Relaxed structures from a DFT study of the reaction O-Si(OEt)3* + H2O → O-Si(OH)(OEt)2* + EtOH (co-reactant's ligand exchange; following O-H* + Si(OEt)4 → O-Si(OEt)3* + EtOH; the grafted Si is bonded to one O of the surface) on amorphous SiO2 with 4.1 OH per nm²

They can include metastable forms and reference structures, such as a clean host or a free molecule. Learned potentials proposed many of the starting structures, and made any amorphous part.

A slab (C6H26O63Si30), relaxed in r2SCAN+rVV10 with the first 34 atoms held:
125
Lattice="12.0481 0 0 -0.1842 12.0409 0 0 0 27.5" pbc="T T F"
H 6.495 8.504 6
H 1.397 2.37 6.221
H 5.891 4.253 6.189
H 11.44 11.547 6.235
O 0.269 11.591 6.618
O 0.771 2.226 6.933
O 8.161 3.645 7.092
H 10.633 4.226 7.212
Si 6.606 3.958 7.436
Si 6.571 8.685 7.449
Si 0.771 0.764 7.654
O 7.192 10.182 7.743
H 2.94 4.14 7.884
Si 9.444 3.98 8.027
O 5.941 2.668 8.148
O 7.549 7.546 8.092
O 5.076 8.57 8.086
O 2.237 0.405 8.21
O 6.488 5.182 8.481
O 9.145 0.083 8.704
O 11.695 0.874 8.784
O 9.067 5.368 8.81
O 3.884 10.753 8.875
O 9.703 2.679 8.951
Si 7.654 6.183 8.968
Si 7.948 10.878 9
Si 3.326 0.06 9.347
Si 10.2 1.178 9.301
Si 4.285 9.267 9.312
O 8.806 9.659 9.647
O 2.968 8.441 9.835
O 6.863 11.426 10.101
O 5.329 9.28 10.562
O 2.308 11.819 10.685
Si 3.018 4.3 9.327
O 3.026 5.897 9.454
O 4.472 1.163 9.659
Si 5.365 2.514 9.668
O 4.383 3.745 9.989
O 1.801 3.611 10.145
O 7.322 6.416 10.537
Si 2.854 7.019 10.57
O 6.526 2.618 10.81
O 10.355 1.1 10.901
Si 9.197 9.474 11.216
O 1.409 6.775 11.273
O 11.731 3.291 11.541
O 10.682 9.997 11.51
O 4.134 7.031 11.579
Si 1.3 3.315 11.659
O 9.003 7.959 11.71
Si 7.109 11.494 11.704
O 9.04 3.19 11.754
Si 10.452 2.379 11.9
Si 4.965 8.401 11.911
O 7.971 0.864 12.042
Si 7.614 2.438 12.003
Si 7.659 7.082 11.965
Si 2.009 0.283 12.142
O 8.176 10.361 12.103
O 1.955 1.916 12.182
O 0.338 11.779 12.384
O 6.411 7.998 12.488
O 1.709 4.567 12.644
Si 1.187 6.114 12.744
O 5.864 11.334 12.726
Si 11.421 10.578 12.825
O 3.982 9.256 12.861
O 7.945 6.055 13.173
O 2.777 11.623 13.258
O 10.713 1.851 13.393
O 11.731 6.113 13.362
O 0.207 9.315 13.398
O 7.146 2.769 13.517
O 1.971 7.18 13.704
O 10.357 11.241 13.88
Si 3.374 10.281 13.955
H 3.339 2.341 14.369
Si 1.171 8.446 14.376
Si 5.955 11.293 14.377
Si 10.32 0.719 14.471
H 8.019 10.427 14.507
Si 8.256 6.477 14.727
O 9.728 7.189 14.74
O 6.248 0.744 14.947
O 8.777 0.982 14.853
Si 7.401 1.874 14.876
Si 11.208 6.57 14.854
O 2.284 9.5 14.882
O 7.134 10.278 14.861
O 4.57 10.702 14.942
H 7.046 8.358 15.122
O 1.598 1.744 15.226
C 2.796 2.544 15.293
H 2.506 3.6 15.283
O 7.134 7.424 15.366
O 0.175 7.719 15.437
O 8.361 5.131 15.639
O 11.259 0.88 15.761
H 9.285 4.967 15.911
O 11.065 5.307 15.854
H 7.548 3.739 16.044
H 11.67 4.558 16.042
O 7.285 2.802 16.17
Si 0.501 1.625 16.406
H 3.94 1.178 16.505
C 3.656 2.231 16.496
H 4.575 2.818 16.453
H 11.813 10.49 16.739
H 2.068 11.47 16.829
O 0.123 3.135 16.924
H 3.141 2.466 17.43
O 0.977 0.809 17.716
H 9.565 3.097 17.654
H 0.844 9.475 17.702
C 0.356 10.45 17.656
C 1.395 11.548 17.69
C 11.628 3.381 18.246
H 11.58 4.466 18.346
H 10.319 1.667 18.369
C 10.264 2.756 18.42
H 11.724 10.538 18.505
H 2.006 11.477 18.592
H 0.289 2.994 18.981
H 9.856 3.028 19.395

A slab (C6H26O63Si30), relaxed in r2SCAN+rVV10 with the first 34 atoms held:
125
Lattice="12.0481 0 0 -0.1842 12.0409 0 0 0 27.5" pbc="T T F"
H 6.495 8.504 6
H 1.397 2.37 6.221
H 5.891 4.253 6.189
H 11.44 11.547 6.235
O 0.269 11.591 6.618
O 0.771 2.226 6.933
O 8.161 3.645 7.092
H 10.633 4.226 7.212
Si 6.606 3.958 7.436
Si 6.571 8.685 7.449
Si 0.771 0.764 7.654
O 7.192 10.182 7.743
H 2.94 4.14 7.884
Si 9.444 3.98 8.027
O 5.941 2.668 8.148
O 7.549 7.546 8.092
O 5.076 8.57 8.086
O 2.237 0.405 8.21
O 6.488 5.182 8.481
O 9.145 0.083 8.704
O 11.695 0.874 8.784
O 9.067 5.368 8.81
O 3.884 10.753 8.875
O 9.703 2.679 8.951
Si 7.654 6.183 8.968
Si 7.948 10.878 9
Si 3.326 0.06 9.347
Si 10.2 1.178 9.301
Si 4.285 9.267 9.312
O 8.806 9.659 9.647
O 2.968 8.441 9.835
O 6.863 11.426 10.101
O 5.329 9.28 10.562
O 2.308 11.819 10.685
Si 3.017 4.303 9.327
O 3.026 5.899 9.457
O 4.472 1.162 9.659
Si 5.363 2.514 9.668
O 4.38 3.744 9.989
O 1.796 3.618 10.144
O 7.321 6.417 10.537
Si 2.851 7.021 10.573
O 6.522 2.617 10.814
O 10.356 1.103 10.901
Si 9.195 9.475 11.217
O 1.408 6.779 11.28
O 11.731 3.295 11.543
O 10.678 10.001 11.514
O 4.131 7.034 11.584
O 9.038 3.195 11.745
Si 1.3 3.319 11.659
O 9.002 7.96 11.71
Si 7.109 11.498 11.705
Si 10.45 2.384 11.897
Si 4.964 8.402 11.912
O 7.975 0.865 12.041
Si 7.615 2.439 12.003
Si 7.659 7.082 11.965
Si 2.004 0.287 12.138
O 8.172 10.361 12.104
O 1.96 1.918 12.167
O 0.33 11.79 12.379
O 6.411 7.998 12.488
O 1.713 4.569 12.644
O 5.864 11.346 12.728
Si 1.187 6.115 12.751
Si 11.421 10.584 12.824
O 3.985 9.265 12.859
O 7.945 6.056 13.173
O 2.763 11.626 13.262
O 10.701 1.858 13.391
O 11.734 6.114 13.377
O 0.22 9.326 13.389
O 7.156 2.769 13.52
O 1.973 7.183 13.707
O 10.361 11.246 13.885
Si 3.373 10.286 13.953
H 3.369 2.248 14.265
Si 1.174 8.452 14.374
Si 5.954 11.303 14.379
Si 10.326 0.726 14.472
H 8.019 10.438 14.523
Si 8.257 6.482 14.727
O 9.726 7.201 14.736
O 8.785 0.985 14.872
Si 7.408 1.88 14.883
Si 11.208 6.585 14.865
O 2.292 9.499 14.883
O 7.129 10.284 14.863
O 4.566 10.716 14.94
O 6.251 0.753 14.955
O 1.543 1.96 15.104
H 7.041 8.36 15.119
C 2.942 2.275 15.267
H 2.688 4.415 15.322
O 7.132 7.427 15.365
O 0.172 7.743 15.438
O 8.367 5.139 15.641
O 11.292 0.9 15.744
H 3.42 1.484 15.853
C 3.17 3.627 15.904
H 4.243 3.833 15.938
H 9.291 4.986 15.923
O 11.061 5.338 15.882
H 7.554 3.748 16.045
H 11.661 4.589 16.089
O 7.286 2.812 16.173
Si 0.523 1.711 16.333
H 0.63 10.997 16.849
O 0.064 3.16 16.944
H 2.787 3.659 16.925
H 2.325 11.508 16.871
C 1.383 11.546 17.427
O 1.161 0.876 17.564
H 9.506 2.921 17.654
H 10.344 1.512 18.316
C 11.546 3.308 18.269
C 10.222 2.593 18.409
H 11.428 4.383 18.416
H 1.878 9.902 18.706
C 1.549 10.938 18.797
H 0.227 2.936 18.991
H 0.604 10.958 19.342
H 9.797 2.801 19.393
H 2.294 11.49 19.37

A slab (C6H26O63Si30), relaxed in r2SCAN+rVV10 with the first 34 atoms held:
125
Lattice="12.0481 0 0 -0.1842 12.0409 0 0 0 27.5" pbc="T T F"
H 6.495 8.504 6
H 1.397 2.37 6.221
H 5.891 4.253 6.189
H 11.44 11.547 6.235
O 0.269 11.591 6.618
O 0.771 2.226 6.933
O 8.161 3.645 7.092
H 10.633 4.226 7.212
Si 6.606 3.958 7.436
Si 6.571 8.685 7.449
Si 0.771 0.764 7.654
O 7.192 10.182 7.743
H 2.94 4.14 7.884
Si 9.444 3.98 8.027
O 5.941 2.668 8.148
O 7.549 7.546 8.092
O 5.076 8.57 8.086
O 2.237 0.405 8.21
O 6.488 5.182 8.481
O 9.145 0.083 8.704
O 11.695 0.874 8.784
O 9.067 5.368 8.81
O 3.884 10.753 8.875
O 9.703 2.679 8.951
Si 7.654 6.183 8.968
Si 7.948 10.878 9
Si 3.326 0.06 9.347
Si 10.2 1.178 9.301
Si 4.285 9.267 9.312
O 8.806 9.659 9.647
O 2.968 8.441 9.835
O 6.863 11.426 10.101
O 5.329 9.28 10.562
O 2.308 11.819 10.685
Si 3.014 4.301 9.329
O 3.007 5.896 9.469
O 4.471 1.164 9.659
Si 5.364 2.515 9.67
O 4.382 3.748 9.988
O 1.799 3.604 10.143
O 7.319 6.416 10.536
Si 2.843 7.025 10.582
O 6.52 2.613 10.82
O 10.356 1.102 10.9
Si 9.199 9.471 11.214
O 1.401 6.793 11.296
O 11.724 3.304 11.534
O 10.685 9.993 11.506
O 4.128 7.035 11.586
Si 1.292 3.319 11.658
O 9.003 7.957 11.706
Si 7.114 11.494 11.704
O 9.036 3.192 11.75
Si 10.45 2.385 11.894
Si 4.963 8.403 11.911
O 7.98 0.861 12.042
Si 7.614 2.433 12.009
Si 7.657 7.082 11.963
Si 2.009 0.289 12.139
O 8.18 10.359 12.103
O 1.943 1.918 12.178
O 0.338 11.782 12.381
O 6.41 8 12.486
O 1.705 4.574 12.636
O 5.872 11.337 12.73
Si 1.181 6.118 12.764
Si 11.427 10.574 12.817
O 3.982 9.267 12.855
O 7.94 6.055 13.171
O 2.77 11.635 13.267
O 10.718 1.852 13.382
O 11.734 6.106 13.407
O 0.226 9.316 13.38
O 7.162 2.754 13.529
O 1.971 7.177 13.728
H 3.667 2.899 13.837
O 10.364 11.235 13.876
Si 3.379 10.291 13.953
Si 1.176 8.457 14.38
Si 5.974 11.281 14.379
Si 10.351 0.717 14.463
H 8.029 10.393 14.492
Si 8.249 6.488 14.723
O 9.714 7.218 14.727
O 7.144 10.25 14.85
O 8.821 0.993 14.886
Si 7.432 1.867 14.891
C 3.772 2.859 14.921
Si 11.195 6.603 14.883
O 2.293 9.509 14.882
O 4.578 10.709 14.938
O 6.3 0.718 14.972
H 7.037 8.366 15.119
H 4.074 1.852 15.208
H 4.566 3.548 15.218
O 1.438 2.307 15.255
H 2.158 4.239 15.301
O 7.118 7.429 15.356
O 0.165 7.761 15.445
C 2.485 3.239 15.605
O 8.358 5.145 15.637
O 11.35 0.867 15.714
H 9.279 5.012 15.94
O 11.023 5.391 15.931
H 7.562 3.741 16.045
O 7.306 2.803 16.179
H 11.563 4.616 16.199
Si 0.416 1.816 16.412
H 2.184 11.835 16.527
H 2.625 3.248 16.692
H 0.029 10.597 16.852
O 11.807 3.169 17.058
C 1.671 11.849 17.496
O 1.118 1.034 17.637
H 1.365 9.73 17.62
C 0.771 10.644 17.651
H 9.261 2.532 17.757
H 2.439 11.863 18.272
H 10.323 1.271 18.409
C 11.211 3.238 18.374
C 10.022 2.316 18.508
H 10.918 4.281 18.507
H 0.245 10.684 18.607
H 11.984 2.998 19.107
H 9.573 2.443 19.494

A slab (C6H26O63Si30), relaxed in r2SCAN+rVV10 with the first 34 atoms held:
125
Lattice="12.0481 0 0 -0.1842 12.0409 0 0 0 27.5" pbc="T T F"
H 6.495 8.504 6
H 1.397 2.37 6.221
H 5.891 4.253 6.189
H 11.44 11.547 6.236
O 0.269 11.59 6.618
O 0.771 2.226 6.933
O 8.161 3.645 7.092
H 10.634 4.226 7.212
Si 6.606 3.958 7.436
Si 6.571 8.685 7.449
Si 0.771 0.764 7.654
O 7.192 10.182 7.744
H 2.94 4.14 7.884
Si 9.444 3.98 8.027
O 5.941 2.668 8.148
O 7.549 7.546 8.092
O 5.076 8.57 8.086
O 2.237 0.405 8.21
O 6.488 5.182 8.481
O 9.145 0.083 8.704
O 11.695 0.874 8.784
O 9.067 5.368 8.81
O 3.884 10.753 8.875
O 9.703 2.679 8.951
Si 7.654 6.183 8.968
Si 7.948 10.878 9
Si 3.326 0.06 9.346
Si 10.2 1.178 9.301
Si 4.285 9.267 9.312
O 8.806 9.659 9.647
O 2.968 8.441 9.835
O 6.863 11.426 10.101
O 5.329 9.28 10.562
O 2.308 11.819 10.685
Si 3.013 4.295 9.329
O 3.015 5.891 9.453
O 4.471 1.163 9.66
Si 5.365 2.514 9.668
O 4.381 3.745 9.989
O 1.801 3.599 10.155
O 7.338 6.42 10.542
Si 2.854 7.018 10.567
O 6.528 2.621 10.806
O 10.344 1.093 10.903
Si 9.202 9.476 11.213
O 1.407 6.788 11.267
O 10.686 10.012 11.482
O 11.727 3.266 11.555
O 4.137 7.022 11.571
Si 1.294 3.313 11.669
O 9.011 7.966 11.728
Si 7.106 11.485 11.702
O 9.038 3.177 11.774
Si 10.446 2.357 11.923
Si 4.962 8.396 11.907
Si 7.605 2.434 12.009
Si 7.667 7.083 11.976
Si 2.013 0.287 12.141
O 7.95 0.859 12.052
O 8.182 10.361 12.1
O 1.961 1.923 12.216
O 0.33 11.81 12.377
O 6.408 7.992 12.49
O 1.681 4.579 12.643
Si 1.167 6.128 12.733
O 5.857 11.294 12.711
O 3.956 9.249 12.837
Si 11.418 10.596 12.799
O 7.959 6.062 13.19
O 11.697 6.169 13.321
O 0.241 9.34 13.33
O 2.77 11.627 13.267
O 10.707 1.829 13.417
O 7.119 2.767 13.516
O 1.95 7.178 13.712
Si 3.372 10.273 13.946
O 10.337 11.222 13.855
Si 1.165 8.476 14.344
Si 5.957 11.257 14.36
Si 10.303 0.686 14.492
H 8.042 10.45 14.495
O 8.747 0.976 14.841
Si 8.226 6.435 14.763
O 7.16 10.273 14.846
O 6.214 0.713 14.915
Si 7.362 1.846 14.861
H 1.693 2.388 14.911
Si 11.259 6.568 14.851
O 9.734 7.046 14.881
O 2.282 9.504 14.876
O 4.584 10.648 14.929
H 7.11 8.4 15.107
O 7.157 7.467 15.365
O 0.134 7.806 15.402
H 2.178 3.992 15.481
O 8.17 5.074 15.635
H 3.237 2.603 15.748
C 2.195 2.926 15.716
O 11.249 0.732 15.785
O 11.53 5.288 15.79
H 7.361 3.702 15.999
H 11.441 1.585 16.224
O 7.192 2.751 16.168
H 8.857 4.892 16.315
C 1.526 2.642 17.039
O 0.112 2.958 16.987
Si 11.519 4.441 17.164
H 1.578 1.58 17.284
O 9.933 4.221 17.468
H 1.065 6.938 17.594
H 1.975 3.212 17.854
H 10.631 7.268 17.863
H 8.59 2.834 18.124
O 0.296 5.17 18.341
C 9.426 3.393 18.544
C 0.542 6.578 18.483
C 11.319 7.366 18.707
H 10.204 2.683 18.836
H 11.557 8.426 18.811
H 1.215 6.678 19.336
H 8.245 4.977 19.393
H 10.806 7.034 19.61
C 8.995 4.25 19.709
H 9.844 4.784 20.137
H 8.555 3.621 20.485

A slab (C6H26O63Si30), relaxed in r2SCAN+rVV10 with the first 34 atoms held:
125
Lattice="12.0481 0 0 -0.1842 12.0409 0 0 0 27.5" pbc="T T F"
H 6.495 8.504 6
H 1.397 2.37 6.221
H 5.891 4.253 6.189
H 11.44 11.547 6.235
O 0.269 11.591 6.618
O 0.771 2.226 6.933
O 8.161 3.645 7.092
H 10.633 4.226 7.212
Si 6.606 3.958 7.436
Si 6.571 8.685 7.449
Si 0.771 0.764 7.654
O 7.192 10.182 7.743
H 2.94 4.14 7.884
Si 9.444 3.98 8.027
O 5.941 2.668 8.148
O 7.549 7.546 8.092
O 5.076 8.57 8.086
O 2.237 0.405 8.21
O 6.488 5.182 8.481
O 9.145 0.083 8.704
O 11.695 0.874 8.784
O 9.067 5.368 8.81
O 3.884 10.753 8.875
O 9.703 2.679 8.951
Si 7.654 6.183 8.968
Si 7.948 10.878 9
Si 3.326 0.06 9.347
Si 10.2 1.178 9.301
Si 4.285 9.267 9.312
O 8.806 9.659 9.647
O 2.968 8.441 9.835
O 6.863 11.426 10.101
O 5.329 9.28 10.562
O 2.308 11.819 10.685
Si 3.019 4.301 9.327
O 3.028 5.897 9.453
O 4.472 1.163 9.659
Si 5.365 2.513 9.668
O 4.383 3.745 9.989
O 1.801 3.612 10.146
O 7.322 6.416 10.537
Si 2.855 7.019 10.57
O 6.526 2.618 10.81
O 10.355 1.1 10.901
Si 9.198 9.474 11.216
O 1.411 6.773 11.273
O 11.732 3.291 11.542
O 10.682 9.997 11.509
O 4.135 7.03 11.579
Si 1.3 3.315 11.659
O 9.004 7.959 11.71
Si 7.109 11.494 11.705
O 9.041 3.19 11.755
Si 10.453 2.378 11.901
Si 4.966 8.4 11.911
O 7.971 0.864 12.04
Si 7.614 2.437 12.003
Si 7.66 7.082 11.965
Si 2.01 0.283 12.142
O 8.177 10.36 12.103
O 1.955 1.916 12.182
O 0.338 11.778 12.384
O 6.412 7.997 12.488
O 1.71 4.566 12.645
Si 1.189 6.114 12.745
O 5.865 11.334 12.727
Si 11.422 10.576 12.824
O 3.983 9.255 12.861
O 7.946 6.054 13.172
O 2.779 11.623 13.256
O 10.714 1.85 13.394
O 11.732 6.113 13.361
O 0.208 9.313 13.395
O 7.147 2.768 13.517
O 1.973 7.18 13.703
O 10.359 11.239 13.881
Si 3.374 10.281 13.954
H 3.355 2.287 14.374
Si 1.171 8.445 14.375
Si 5.955 11.292 14.378
Si 10.32 0.717 14.471
H 8.023 10.441 14.533
Si 8.257 6.476 14.726
O 9.729 7.188 14.74
O 8.775 0.975 14.849
O 6.246 0.745 14.948
Si 7.402 1.872 14.876
Si 11.209 6.569 14.854
O 2.283 9.5 14.881
O 7.132 10.277 14.865
O 4.569 10.702 14.943
H 7.049 8.359 15.122
O 1.607 1.706 15.229
C 2.807 2.505 15.292
H 2.518 3.561 15.264
O 7.135 7.424 15.364
O 0.175 7.719 15.436
O 8.361 5.13 15.638
O 11.253 0.88 15.764
H 9.285 4.967 15.91
O 11.068 5.305 15.853
H 7.552 3.736 16.043
H 11.675 4.556 16.033
O 7.292 2.799 16.171
Si 0.504 1.612 16.407
H 3.944 1.155 16.528
C 3.658 2.208 16.504
H 4.577 2.796 16.46
H 11.804 10.481 16.749
H 2.06 11.455 16.846
O 0.143 3.13 16.915
H 3.137 2.454 17.431
O 0.968 0.798 17.724
H 9.593 3.157 17.677
H 0.829 9.464 17.716
C 0.343 10.44 17.668
C 1.385 11.536 17.703
C 11.669 3.39 18.243
H 11.646 4.476 18.342
H 10.324 1.705 18.372
C 10.294 2.795 18.432
H 11.708 10.531 18.514
H 1.991 11.467 18.609
H 0.33 2.988 18.97
H 9.905 3.069 19.414

A slab (C6H28O64Si30), relaxed in r2SCAN+rVV10 with the first 34 atoms held:
128
Lattice="12.0481 0 0 -0.1842 12.0409 0 0 0 27.5" pbc="T T F"
H 6.495 8.504 6
H 1.397 2.37 6.221
H 5.891 4.253 6.189
H 11.44 11.547 6.235
O 0.269 11.591 6.618
O 0.771 2.226 6.933
O 8.161 3.645 7.092
H 10.633 4.226 7.212
Si 6.606 3.958 7.436
Si 6.571 8.685 7.449
Si 0.771 0.764 7.654
O 7.192 10.182 7.743
H 2.94 4.14 7.884
Si 9.444 3.98 8.027
O 5.941 2.668 8.148
O 7.549 7.546 8.092
O 5.076 8.57 8.086
O 2.237 0.405 8.21
O 6.488 5.182 8.481
O 9.145 0.083 8.704
O 11.695 0.874 8.784
O 9.067 5.368 8.81
O 3.884 10.753 8.875
O 9.703 2.679 8.951
Si 7.654 6.183 8.968
Si 7.948 10.878 9
Si 3.326 0.06 9.347
Si 10.2 1.178 9.301
Si 4.285 9.267 9.312
O 8.806 9.659 9.647
O 2.968 8.441 9.835
O 6.863 11.426 10.101
O 5.329 9.28 10.562
O 2.308 11.819 10.685
Si 3.021 4.296 9.325
O 3.039 5.893 9.435
O 4.472 1.162 9.66
Si 5.366 2.512 9.667
O 4.381 3.74 9.992
O 1.804 3.609 10.153
O 7.323 6.421 10.536
Si 2.864 7.012 10.554
O 6.534 2.624 10.796
O 10.349 1.097 10.903
O 1.413 6.756 11.237
Si 9.197 9.475 11.217
O 10.677 10.012 11.512
O 11.729 3.27 11.554
O 4.141 7.019 11.566
Si 1.295 3.305 11.659
O 9.004 7.962 11.715
Si 7.105 11.49 11.705
O 9.037 3.18 11.788
Si 10.446 2.36 11.924
Si 4.966 8.392 11.906
O 7.958 0.863 12.032
Si 7.601 2.436 12.006
Si 7.662 7.078 11.968
Si 2.014 0.279 12.146
O 8.177 10.361 12.106
O 1.957 1.918 12.219
O 0.336 11.791 12.383
O 6.41 7.99 12.493
O 1.692 4.568 12.648
Si 1.169 6.13 12.714
O 5.864 11.314 12.726
O 3.963 9.244 12.837
Si 11.417 10.59 12.826
O 7.952 6.038 13.161
O 11.708 6.154 13.304
O 2.773 11.613 13.265
O 10.718 1.83 13.416
O 0.213 9.328 13.383
O 7.082 2.76 13.502
O 1.962 7.185 13.671
Si 3.371 10.258 13.949
O 10.365 11.244 13.9
Si 1.164 8.443 14.36
Si 5.952 11.266 14.377
Si 10.263 0.715 14.491
H 8.018 10.405 14.493
H 1.649 3.947 14.557
Si 8.269 6.41 14.727
O 8.699 0.963 14.784
Si 11.206 6.558 14.827
O 9.718 7.167 14.753
O 6.184 0.725 14.945
Si 7.33 1.862 14.86
O 2.281 9.485 14.877
O 7.141 10.27 14.871
O 4.578 10.644 14.932
H 7.03 8.252 15.168
O 7.129 7.317 15.397
O 0.161 7.721 15.409
O 1.341 3.903 15.47
H 3.534 0.955 15.609
O 8.423 5.039 15.591
H 1.448 2.966 15.729
H 11.955 4.648 15.74
H 9.352 4.857 15.838
O 11.156 5.248 15.766
O 11.067 0.909 15.854
O 1.569 1.206 16.07
H 7.543 3.69 16.07
H -0.154 10.39 16.06
O 7.222 2.769 16.166
C 2.914 0.879 16.502
H 2.74 11.879 16.838
Si 0.218 0.928 16.945
H 10.088 8.979 17.001
C 11.758 10.321 17.146
H 9.632 10.687 17.093
H 3.38 2.848 17.243
H 0.414 9.576 17.519
C 10.332 9.936 17.466
C 3.412 1.811 17.58
H 9.445 2.597 17.58
H 4.449 1.565 17.814
O 0.053 11.572 17.758
O 0.065 2.15 17.982
H 10.276 4.075 18.108
C 9.922 3.093 18.426
H 2.817 1.723 18.49
H 10.195 9.846 18.545
C 11.073 2.273 18.963
H 9.165 3.232 19.2
H 10.74 1.277 19.273
H 11.526 2.758 19.83

A slab (C6H28O64Si30), relaxed in r2SCAN+rVV10 with the first 34 atoms held:
128
Lattice="12.0481 0 0 -0.1842 12.0409 0 0 0 27.5" pbc="T T F"
H 6.495 8.504 6
H 1.397 2.37 6.221
H 5.891 4.253 6.189
H 11.44 11.547 6.235
O 0.269 11.591 6.618
O 0.771 2.226 6.933
O 8.161 3.645 7.092
H 10.633 4.226 7.212
Si 6.606 3.958 7.436
Si 6.571 8.685 7.449
Si 0.771 0.764 7.654
O 7.192 10.182 7.743
H 2.94 4.14 7.884
Si 9.444 3.98 8.027
O 5.941 2.668 8.148
O 7.549 7.546 8.092
O 5.076 8.57 8.086
O 2.237 0.405 8.21
O 6.488 5.182 8.481
O 9.145 0.083 8.704
O 11.695 0.874 8.784
O 9.067 5.368 8.81
O 3.884 10.753 8.875
O 9.703 2.679 8.951
Si 7.654 6.183 8.968
Si 7.948 10.878 9
Si 3.326 0.06 9.347
Si 10.2 1.178 9.301
Si 4.285 9.267 9.312
O 8.806 9.659 9.647
O 2.968 8.441 9.835
O 6.863 11.426 10.101
O 5.329 9.28 10.562
O 2.308 11.819 10.685
Si 3.018 4.298 9.329
O 3.028 5.896 9.441
O 4.471 1.164 9.66
Si 5.365 2.515 9.667
O 4.384 3.746 9.989
O 1.81 3.612 10.168
O 7.32 6.422 10.534
Si 2.861 7.014 10.563
O 6.532 2.624 10.8
O 10.347 1.094 10.903
Si 9.199 9.474 11.216
O 1.42 6.764 11.266
O 10.68 10.009 11.506
O 11.731 3.265 11.551
O 4.147 7.018 11.565
Si 1.298 3.312 11.678
O 9.003 7.96 11.712
Si 7.11 11.491 11.703
O 9.04 3.18 11.785
Si 10.45 2.36 11.919
Si 4.966 8.393 11.905
O 7.963 0.863 12.032
Si 7.605 2.435 12.005
Si 7.658 7.081 11.964
Si 2.017 0.284 12.145
O 8.182 10.363 12.106
O 1.964 1.92 12.223
O 0.336 11.8 12.376
O 6.413 8.001 12.49
O 1.671 4.567 12.672
Si 1.168 6.125 12.74
O 5.868 11.319 12.726
O 3.963 9.242 12.838
Si 11.43 10.588 12.814
O 7.933 6.041 13.161
O 11.695 6.187 13.307
O 2.777 11.611 13.26
O 10.721 1.828 13.412
O 0.242 9.334 13.357
O 7.098 2.755 13.508
O 1.963 7.176 13.705
Si 3.375 10.26 13.947
O 10.381 11.234 13.898
Si 1.17 8.451 14.36
Si 5.961 11.265 14.375
Si 10.28 0.706 14.483
H 8.02 10.383 14.464
Si 8.24 6.443 14.722
O 9.68 7.221 14.722
O 8.719 0.949 14.792
Si 11.169 6.615 14.811
Si 7.355 1.856 14.863
O 2.287 9.491 14.883
O 7.149 10.264 14.862
O 4.587 10.644 14.928
O 6.206 0.721 14.955
H 7.007 8.288 15.154
H 3.581 1.004 15.395
O 7.095 7.351 15.381
O 0.132 7.766 15.403
H 1.548 3.456 15.527
O 8.4 5.087 15.607
O 11.1 0.908 15.841
H 9.334 4.917 15.847
O 11.089 5.324 15.775
O 1.627 1.201 15.911
H 11.939 4.802 15.907
H 7.562 3.7 16.055
H -0.134 10.389 16.052
O 7.271 2.77 16.168
O 1.273 4.117 16.176
C 2.984 0.881 16.297
H 2.837 11.869 16.59
Si 0.325 0.931 16.841
H 1.052 3.571 16.955
H 3.48 2.816 17.12
H 10.171 9.009 17.132
C 11.849 10.344 17.144
H 9.728 10.72 17.22
C 3.513 1.763 17.403
H 0.528 9.606 17.486
H 4.556 1.503 17.593
H 9.575 2.569 17.564
C 10.447 9.973 17.564
O 0.187 11.609 17.706
O 0.222 2.181 17.881
H 10.37 4.073 18.066
H 2.949 1.629 18.329
C 10.064 3.079 18.395
H 10.379 9.902 18.65
C 11.254 2.295 18.898
H 10.964 1.292 19.223
H 9.329 3.195 19.194
H 11.727 2.797 19.744
